Relaxed surfaces of Nb2Cr2C3 (C2/m)

Miller indices refer to the conventional cell with roughly a = 10.3 Å, b = 3.0 Å, c = 5.1 Å, beta = 109.7°. A slab's termination, or an adsorbate's site, needn't be the most stable one. Unless it was free, the lattice is the bulk crystal's, which may come from another functional.

A (31-1) slab (15 C, 10 Cr and 10 Nb atoms), relaxed in PBEsol:
35
Lattice="5.944 0 0 2.178 5.7275 0 0 0 24.1573" pbc="T T F"
C 2.581 2.788 7.631
C 5.615 2.929 7.596
C 2.225 5.72 7.562
Cr 1.045 1.61 7.721
Nb 4.218 1.317 7.788
Nb 3.992 4.377 7.775
Cr 7.121 4.143 7.985
Cr 5.487 2.972 9.645
C 4.035 4.276 9.847
Nb 0.298 0.108 9.865
C 4.421 1.367 9.866
Nb 2.599 2.646 9.916
C 6.997 4.187 9.897
Cr 5.551 5.49 10.162
Cr 3.944 4.35 11.799
Nb 4.712 1.457 12.069
C 2.903 2.734 12.079
Nb 7.038 4.011 12.088
C 5.468 5.547 12.107
C 2.517 5.649 12.05
Cr 1.863 1.118 12.359
Cr 2.433 5.705 13.995
Nb 3.207 2.822 14.241
C 1.772 1.192 14.311
C 4.754 1.281 14.261
C 7.33 4.101 14.291
Nb 5.509 5.36 14.292
Cr 6.264 2.496 14.513
Cr 4.63 1.325 16.172
Nb 1.814 1.091 16.383
Cr 4.762 3.858 16.436
Nb 1.589 4.151 16.369
C 3.226 2.68 16.526
C 6.136 2.539 16.561
C 5.76 5.476 16.596

A (201) slab (12 C, 8 Cr and 8 Nb atoms), relaxed in PBEsol:
28
Lattice="3.0061 0 0 1.503 8.4029 0 0 0 25.7696" pbc="T T F"
Cr 1.503 8.376 7.488
C 3.006 7.211 7.671
C 3.006 4.211 8.347
Nb 1.503 5.775 8.415
Nb 1.503 2.688 8.68
C 3.006 1.045 9.059
Cr 3.006 8.218 9.442
Cr 3.006 4.307 10.4
C 1.503 3.095 10.743
Nb 3.006 1.558 11.161
C 3.006 8.351 11.368
Nb 1.503 6.726 11.556
C 3.006 5.218 12.1
Cr 1.503 4.03 12.468
Cr 1.503 0.064 13.302
C 1.503 7.279 13.67
Nb 3.006 5.771 14.214
C 1.503 4.146 14.402
Nb 3.006 2.536 14.609
C 1.503 0.999 15.027
Cr 1.503 8.19 15.369
Cr 1.503 4.279 16.328
C 3.006 3.049 16.71
Nb 1.503 1.406 17.09
Nb 3.006 6.722 17.355
C 1.503 8.286 17.423
C 1.503 5.286 18.099
Cr 3.006 4.121 18.281

A (001) slab (9 C, 6 Cr and 6 Nb atoms), relaxed in PBEsol:
21
Lattice="3.0061 0 0 1.503 5.1628 0 0 0 27.7256" pbc="T T F"
Cr 3.006 2.712 7.496
C 1.503 3.885 7.643
Nb 1.503 0.2 8.282
C 3.006 1.685 9.019
Nb 1.503 3.103 9.841
C 3.006 4.628 10.279
Cr 3.006 0.672 10.659
Cr 3.006 4.447 12.229
C 3.006 0.462 12.62
Nb 1.503 1.99 13.067
C 3.006 3.421 13.863
Nb 1.503 4.851 14.658
C 1.503 1.216 15.105
Cr 3.006 2.394 15.497
Cr 1.503 1.007 17.066
C 3.006 2.213 17.447
Nb 1.503 3.738 17.885
C 3.006 5.156 18.707
Nb 3.006 1.478 19.443
C 1.503 2.956 20.082
Cr 3.006 4.129 20.229

A (101) slab (18 C, 12 Cr and 12 Nb atoms), relaxed in PBEsol:
42
Lattice="3.0061 0 0 0 12.9704 0 0 0 24.7834" pbc="T T F"
C 1.503 8.346 7.438
C 1.503 1.749 7.514
C 1.503 11.609 7.533
Cr 0 2.936 7.593
Nb 0 10.035 7.567
Cr 0 7.179 7.676
Nb 0 0.166 7.924
Nb 1.503 5.164 9.314
C 0 3.554 9.395
Cr 1.503 2.291 9.48
C 0 6.792 9.494
Cr 1.503 11.246 9.544
C 0 9.983 9.639
Nb 1.503 8.395 9.73
Nb 0 0.356 11.192
C 1.503 1.977 11.38
Cr 0 6.436 11.409
C 1.503 11.744 11.407
C 1.503 5.186 11.468
Cr 0 10.508 11.5
Nb 0 3.595 11.582
Nb 1.503 8.559 13.201
Cr 1.503 1.645 13.283
C 0 6.967 13.315
C 0 0.409 13.377
Cr 1.503 5.717 13.374
C 0 10.176 13.404
Nb 1.503 11.797 13.591
C 1.503 2.171 15.145
Nb 0 3.758 15.054
Cr 0 0.907 15.239
C 1.503 5.361 15.29
Cr 0 9.863 15.303
C 1.503 8.599 15.388
Nb 0 6.989 15.47
Nb 1.503 11.988 16.859
Cr 1.503 4.974 17.107
Nb 1.503 2.118 17.216
Cr 1.503 9.217 17.19
C 0 0.544 17.25
C 0 3.807 17.345
C 0 10.404 17.27
